Relaxed point defects in Gd2Ru2O7 (Fd-3m)

Each is one defect in a periodic cell, named by the atoms that it adds and removes. Nearby atoms may have rearranged, and its site needn't be the most stable one. Unless it was free, the lattice is the bulk crystal's, which may come from another functional.

One interstitial H atom (Gd8HO28Ru8), relaxed in r2SCAN with the lattice free:
45
Lattice="5.1346 5.123 -0.0214 5.139 -5.1275 -0.0158 0.0372 0.0056 -10.2699" pbc="T T T"
Gd 7.749 -2.515 -10.268
Ru 5.169 0.02 -10.262
H 5.699 2.713 -9.745
O 3.844 -1.242 -9.416
O 6.256 3.295 -9.192
O 6.438 -0.839 -8.979
O 1.336 1.3 -8.96
O 4.276 1.316 -8.964
O 8.662 1.283 -9.019
O 8.993 -1.286 -8.499
Gd 5.152 -2.544 -7.698
Ru 7.741 0.018 -7.703
Gd 2.655 0.156 -7.601
Ru 5.116 2.567 -7.602
O 6.442 1.31 -6.83
O 6.043 3.919 -6.471
O 3.891 -1.243 -6.417
O 6.878 -1.237 -6.405
O 9.019 0.913 -6.435
O 3.875 1.713 -6.339
O 6.454 -3.79 -5.985
Ru 5.183 -5.09 -5.137
Gd 2.607 -2.538 -5.133
Ru 7.731 -2.506 -5.117
Gd 5.184 0.005 -5.097
O 9.031 -1.241 -4.284
O 4.298 -3.803 -3.863
O 1.324 -0.818 -3.856
O 6.459 1.325 -3.851
O 6.462 -1.633 -3.84
O 3.476 1.329 -3.818
O 3.888 -1.242 -3.428
Ru 5.177 -2.511 -2.582
Ru 2.599 0.028 -2.564
Gd 7.735 0.019 -2.597
Gd 5.156 2.593 -2.582
O 6.453 -3.806 -1.715
O 3.908 -3.406 -1.322
O 9.021 -1.256 -1.276
O 1.766 -1.247 -1.296
O 6.007 -1.244 -1.28
O 3.881 0.912 -1.268
O 6.456 1.304 -0.874
Gd 5.138 -4.979 -0.074
Ru 2.665 -2.564 -0.063

One interstitial He atom (Gd8HeO28Ru8), relaxed in r2SCAN with the lattice free:
45
Lattice="5.1346 5.1337 0.0171 5.1167 -5.1159 -0.0007 -0.0164 -0.0178 -10.245" pbc="T T T"
Gd 10.202 0.001 -10.226
O 3.788 -1.311 -9.397
O 6.363 -3.857 -8.952
O 6.357 -0.884 -8.96
O 8.517 1.218 -9.019
O 4.203 1.258 -8.96
O 6.313 3.392 -9.025
O 8.916 -1.299 -8.53
Gd 5.101 -2.563 -7.669
Gd 2.562 0.029 -7.658
Ru 7.64 -0.025 -7.688
Ru 5.089 2.553 -7.69
He 2.623 -2.469 -7.6
O 6.326 1.225 -6.84
O 6.811 -1.298 -6.402
O 3.881 -1.224 -6.351
O 8.933 0.881 -6.411
O 3.804 1.694 -6.4
O 5.964 3.832 -6.416
O 6.374 -3.842 -5.978
Gd 2.586 -2.538 -5.089
Ru 7.656 -2.546 -5.113
Gd 5.128 0.045 -5.111
Ru 10.233 0.001 -5.13
O 8.948 -1.27 -4.273
O 4.237 -3.839 -3.861
O 1.264 -0.851 -3.865
O 6.392 -1.691 -3.83
O 3.427 1.288 -3.832
O 6.421 1.318 -3.825
O 3.82 -1.282 -3.408
Ru 5.111 -2.551 -2.564
Ru 2.535 -0.005 -2.567
Gd 7.688 0.022 -2.552
Gd 5.101 2.558 -2.55
O 6.382 -3.836 -1.712
O 3.813 -3.434 -1.311
O 1.683 -1.29 -1.315
O 5.951 -1.281 -1.276
O 8.947 -1.273 -1.269
O 3.82 0.866 -1.278
O 6.381 1.275 -0.857
Ru 5.1 -0.015 0.002
Gd 2.55 2.545 -0.004
Ru 7.653 2.566 -0.015

One interstitial F atom (FGd16O56Ru16, net moment 0.9 μB), relaxed in r2SCAN with the lattice free:
89
Lattice="0.0265 10.251 -0.0272 5.1093 5.1115 10.2158 20.4443 -0.0013 20.4289" pbc="T T T"
Ru 0.025 5.08 0.003
O 1.264 4.216 1.311
O 1.206 1.178 1.364
Ru 2.564 5.076 2.557
Gd 2.594 10.226 2.578
Ru 2.579 2.558 5.112
Gd 2.598 7.642 5.103
O 3.861 3.823 5.95
O 6.411 4.256 6.385
O 4.261 6.383 6.377
O 3.507 11.513 6.363
O 3.896 8.943 6.806
Gd 5.153 12.763 7.648
Ru 7.681 5.113 7.667
Ru 5.144 7.671 7.668
O 6.378 6.347 8.531
O 8.954 5.972 8.943
O 5.945 8.928 8.943
O 6.837 3.812 8.953
O 8.775 8.791 9.111
O 6.455 11.479 9.378
Ru 10.236 5.113 10.207
Ru 7.692 12.789 10.196
Gd 7.609 7.56 10.288
O 8.938 3.819 11.057
O 8.53 11.486 11.446
O 11.506 4.249 11.48
O 9.347 6.357 11.519
O 11.507 8.526 11.457
O 6.413 13.591 11.469
O 8.958 8.937 11.956
Gd 10.236 12.758 12.725
Ru 12.78 5.094 12.758
Ru 10.239 7.666 12.768
O 11.518 6.379 13.616
O 14.056 1.676 14.038
O 11.932 3.808 14.03
O 11.093 8.949 14.025
O 14.067 8.975 14.042
O 8.975 11.08 14.017
O 8.996 14.043 14.039
O 8.968 6.786 14.059
O 11.522 11.503 14.454
Gd 12.798 7.668 15.318
Ru 10.251 10.212 15.312
Gd 15.334 10.288 15.318
Ru 12.802 12.797 15.29
Gd 10.285 15.331 15.319
O 14.07 3.838 16.103
O 14.542 6.557 16.443
O 16.597 1.319 16.627
O 11.558 6.358 16.628
O 13.664 11.535 16.603
O 11.553 13.635 16.604
O 14.101 8.996 17.033
Ru 15.406 7.711 17.827
Gd 17.895 0.022 17.886
Gd 12.892 5.081 17.895
Gd 15.326 12.87 17.889
F 15.165 4.92 18.08
O 16.797 6.568 18.641
O 17.135 3.843 19.145
O 14.09 6.947 19.146
O 16.197 9.004 19.116
O 19.176 1.672 19.158
O 16.616 11.533 19.572
Gd 15.33 15.308 20.339
Gd 17.918 7.647 20.414
Gd 20.427 10.217 20.427
Ru 17.916 12.798 20.408
O 19.173 3.814 21.288
O 16.592 6.355 21.659
O 19.576 6.37 21.702
O 18.755 11.499 21.686
O 19.186 8.937 22.121
Gd 17.909 15.345 22.939
Ru 20.46 7.654 22.972
Gd 20.44 12.768 23.002
O 21.731 6.37 23.83
O 21.314 8.94 24.214
O 19.187 11.082 24.225
O 22.169 3.824 24.275
O 21.769 11.52 24.663
Ru 20.5 10.226 25.503
O 21.909 9.406 26.643
O 21.767 13.691 26.782
Ru 23.058 10.236 28.049
O 24.294 14.051 29.335
O 24.347 11.086 29.355

One interstitial Li atom (Gd16LiO56Ru16), relaxed in r2SCAN with the lattice free:
89
Lattice="-10.2526 0 0 5.1263 5.1275 10.2441 0 20.5101 20.4882" pbc="T T T"
O -1.688 1.271 1.278
O -1.276 3.838 3.837
Ru -7.639 2.626 5.059
Gd -2.568 2.559 5.105
O -6.393 3.859 5.943
O 1.279 3.42 6.392
O -3.847 4.274 6.392
O -1.301 3.859 6.841
Gd -7.682 5.146 7.678
Ru -2.583 5.134 7.681
Ru -5.112 7.686 7.681
Gd -0.013 7.675 7.678
O -3.847 6.41 8.535
O -1.288 6.017 8.956
O -6.406 6.804 8.956
O -8.527 8.957 8.964
O 1.279 6.41 9.386
Ru -0.008 5.135 10.244
Gd 5.108 5.132 10.239
Gd -2.551 7.689 10.239
Ru 2.566 7.686 10.244
Ru -5.11 10.239 10.241
O -6.396 8.958 11.093
O -3.847 6.41 11.511
O -0.881 6.422 11.522
O 1.287 8.556 11.505
O -3.839 9.393 11.523
O -1.27 8.99 11.936
Ru 0.016 7.71 12.787
Gd 5.117 7.682 12.789
Gd -7.677 10.259 12.789
Ru -2.56 10.262 12.784
O -3.847 11.538 13.642
O -3.4 8.992 14.064
O 0.872 8.98 14.072
O -1.28 11.144 14.072
O -6.415 11.931 14.072
O 1.279 11.538 14.493
Ru 0.014 10.262 15.347
Ru 2.544 12.814 15.347
Gd -5.139 10.274 15.35
Gd -2.556 12.802 15.35
O -6.428 14.089 16.187
O -3.847 11.538 16.636
O -0.873 11.538 16.636
O 3.431 11.538 16.636
O 1.279 13.674 16.636
O -3.847 14.528 16.636
O -1.267 14.089 17.085
Gd -7.694 15.389 17.923
Gd -0.001 17.942 17.923
Ru -2.513 15.323 17.969
O -3.847 16.665 18.762
O 0.872 14.096 19.201
O 3.85 14.11 19.191
O -1.268 16.236 19.207
O -6.427 17.095 19.207
O 1.279 16.665 19.628
Gd -5.135 15.394 20.483
Gd -2.56 17.937 20.483
Ru 2.542 17.965 20.485
O -6.425 19.245 21.337
O -0.881 16.654 21.75
O 3.439 16.677 21.75
O -3.856 19.648 21.749
O -3.847 16.665 21.761
O 1.27 18.811 21.768
O -1.299 19.213 22.18
Ru -0.008 17.941 23.028
Gd 5.108 17.944 23.033
Gd -7.686 20.522 23.033
Ru -2.584 20.494 23.031
O -3.847 21.793 23.888
O -3.44 19.224 24.316
O 0.832 19.212 24.308
O 3.834 19.238 24.325
O -1.301 21.363 24.309
O -6.394 22.223 24.309
O 1.279 21.793 24.754
Ru -0.056 20.45 25.547
Gd -5.127 20.516 25.593
O -3.847 21.793 26.88
O -0.863 21.793 26.88
Li 1.279 21.793 26.88
O 3.421 21.793 26.88
Ru -0.056 23.136 28.213
O 3.834 24.348 29.435
O -3.44 24.362 29.445
O 0.832 24.374 29.452

One interstitial Cl atom (ClGd16O56Ru16, net moment 1 μB), relaxed in r2SCAN with the lattice free:
89
Lattice="-10.2828 0.0452 0.0529 5.1114 -5.0845 10.2253 20.46 0.0968 20.492" pbc="T T T"
Gd 2.535 -0.005 2.586
O -6.463 -1.288 3.887
O -3.429 -1.297 3.913
O 0.905 -1.248 3.97
Gd -5.161 -0.007 5.157
Ru 0.004 0.02 5.204
O -1.294 -1.278 6.029
O -3.872 -1.797 6.433
O 1.258 -0.862 6.504
O 3.842 -1.305 6.763
Ru -5.134 -2.566 7.699
Gd -2.492 0.009 7.741
Ru 2.593 -0.006 7.701
Gd -0.011 -2.586 7.752
O -3.918 -3.921 8.554
O 3.839 -3.074 8.929
O 6.146 -1.401 8.9
O -1.395 -4.245 9.015
O -1.243 -1.259 9.064
O 1.746 -1.216 9.053
O 0.961 -3.559 9.642
Ru 5.261 -0.154 10.088
Ru -0.116 -5.042 10.307
Gd -2.582 -2.572 10.303
Ru 2.555 -2.551 10.291
Gd 0.072 0.086 10.272
O 3.896 -1.317 11.032
O 6.303 -3.856 11.51
O 6.438 -0.86 11.518
O -0.99 -3.803 11.621
O 1.276 -1.61 11.611
O 3.275 -3.574 11.818
O 8.961 -1.254 12.028
Gd 5.093 -2.484 12.806
Ru 10.214 -2.539 12.831
Ru 2.511 -5.035 12.899
Ru 7.667 0.03 12.87
Gd 12.589 -0.019 12.965
O 1.212 -3.786 13.738
O 8.926 -3.4 14.092
O 11.055 -1.289 14.149
O 3.811 -1.179 14.133
O 6.808 -1.207 14.144
O 3.816 -4.199 14.195
O 6.375 -3.785 14.562
Gd 2.595 -2.549 15.425
Ru 7.655 -2.523 15.407
Ru 10.211 0.016 15.43
Gd 5.092 0.079 15.479
O 8.966 -1.272 16.25
O 11.6 -3.933 16.579
O 8.527 -3.836 16.602
O 4.26 -3.789 16.733
O 6.39 -1.653 16.713
O 11.537 -0.848 16.653
O 14.072 -1.269 17.094
Gd 10.316 -2.618 17.865
Ru 5.086 -2.465 18.011
Gd 7.746 -0.041 18.005
Ru 12.75 0.018 17.96
O 6.438 -3.708 18.857
O 9.175 -4.539 19.004
O 9.044 -1.664 19.181
O 11.938 -1.283 19.231
O 16.061 -1.099 19.191
O 14.118 -3.373 19.26
O 11.637 -3.892 19.564
O 18.274 0.083 20.124
Ru 12.779 -2.518 20.513
Gd 17.669 -2.055 20.547
Gd 10.144 -0.037 20.51
O 13.992 -1.205 21.379
Cl 9.337 -3.721 21.692
O 13.65 -3.78 21.808
O 16.621 -3.7 21.819
O 11.488 -1.608 21.873
O 16.436 -0.658 21.958
O 19.186 -1.119 22.407
Gd 15.253 -2.495 23.093
Ru 20.549 -2.376 23.217
O 11.516 -3.706 24.012
O 14.048 -4.184 24.376
O 19.226 -3.308 24.404
O 16.613 -3.778 24.806
Ru 17.904 -2.467 25.654
Gd 12.789 -2.479 25.752
O 14.442 -3.793 26.947
O 18.771 -3.774 26.935
O 21.77 -3.8 27.003

One interstitial B atom (BGd16O56Ru16, net moment 1 μB), relaxed in r2SCAN with the lattice free:
89
Lattice="-10.2842 -0.0134 0.0109 5.1245 -5.122 10.2637 20.5467 0.0572 20.5317" pbc="T T T"
O -6.446 -1.278 3.79
O -3.438 -1.302 3.843
O 0.861 -1.262 3.845
Ru -0.022 0.002 5.154
O -1.304 -1.303 5.988
O -3.862 -1.711 6.394
O 1.292 -0.863 6.399
O 3.862 -1.283 6.817
Gd -2.666 -0.143 7.593
Ru -5.15 -2.557 7.684
Gd -0.024 -2.554 7.683
Ru 2.556 0.008 7.678
O -3.873 -3.84 8.538
O -1.308 -4.187 8.98
O 3.862 -3.421 8.963
O 1.696 -1.269 8.989
O 5.991 -1.27 8.954
O -1.305 -1.217 8.974
O 1.318 -3.825 9.399
Gd 5.112 -5.103 10.242
Gd 7.689 -2.539 10.249
Ru 0.038 -4.939 10.318
Ru 2.576 -2.547 10.265
Ru 5.14 -0.009 10.266
Gd 0.03 -0.124 10.359
O 3.83 -1.248 11.138
O 3.446 -3.823 11.538
O 6.407 -3.827 11.536
O 6.396 -0.855 11.545
O -0.901 -3.814 11.57
O 1.294 -1.706 11.571
O 8.975 -1.274 11.96
Ru 2.551 -5.11 12.839
Ru -0.018 -2.563 12.845
Gd 5.091 -2.539 12.817
Gd 2.58 0.016 12.842
Ru 7.683 0.025 12.823
Gd 7.584 -4.999 12.993
O 1.258 -3.837 13.704
O 3.833 -4.232 14.11
O 8.964 -3.422 14.119
O 3.843 -1.26 14.122
O 6.831 -1.264 14.134
O 11.146 -1.243 14.109
O 6.385 -3.811 14.566
Gd 10.232 -5.072 15.353
Ru 7.691 -2.512 15.403
Gd 12.818 -2.528 15.38
Ru 10.293 0.018 15.378
O 8.998 -1.236 16.246
O 4.209 -3.872 16.678
O 8.572 -3.826 16.661
O 11.53 -3.824 16.669
O 6.469 -1.645 16.709
O 11.551 -0.826 16.68
O 14.102 -1.252 17.048
Ru 5.17 -2.59 17.782
Gd 10.242 -2.533 17.953
Ru 12.819 0.037 17.966
O 6.424 -3.842 18.701
O 8.917 -1.236 19.243
O 11.879 -1.231 19.234
O 8.971 -4.225 19.253
O 14.358 -3.186 19.499
O 16.032 -1.473 19.477
O 11.519 -3.847 19.651
B 14.937 -2.069 20.072
Gd 7.823 -2.592 20.604
Ru 12.622 -2.581 20.591
O 14.363 -1.493 21.189
O 13.592 -3.859 21.834
O 9.401 -3.824 21.829
O 16.669 -3.795 21.793
O 11.523 -1.642 21.845
O 16.726 -0.702 21.821
O 19.271 -1.234 22.24
Ru 20.558 -2.507 23.117
Gd 15.449 -2.59 23.221
O 11.536 -3.799 23.969
O 14.123 -4.213 24.385
O 19.253 -3.407 24.384
O 16.704 -3.818 24.79
Gd 12.804 -2.508 25.63
Ru 17.979 -2.529 25.648
Gd 20.517 -5.073 25.668
O 14.53 -3.792 26.924
O 18.845 -3.799 26.95
O 21.824 -3.776 26.938
Gd 12.982 -4.982 28.132
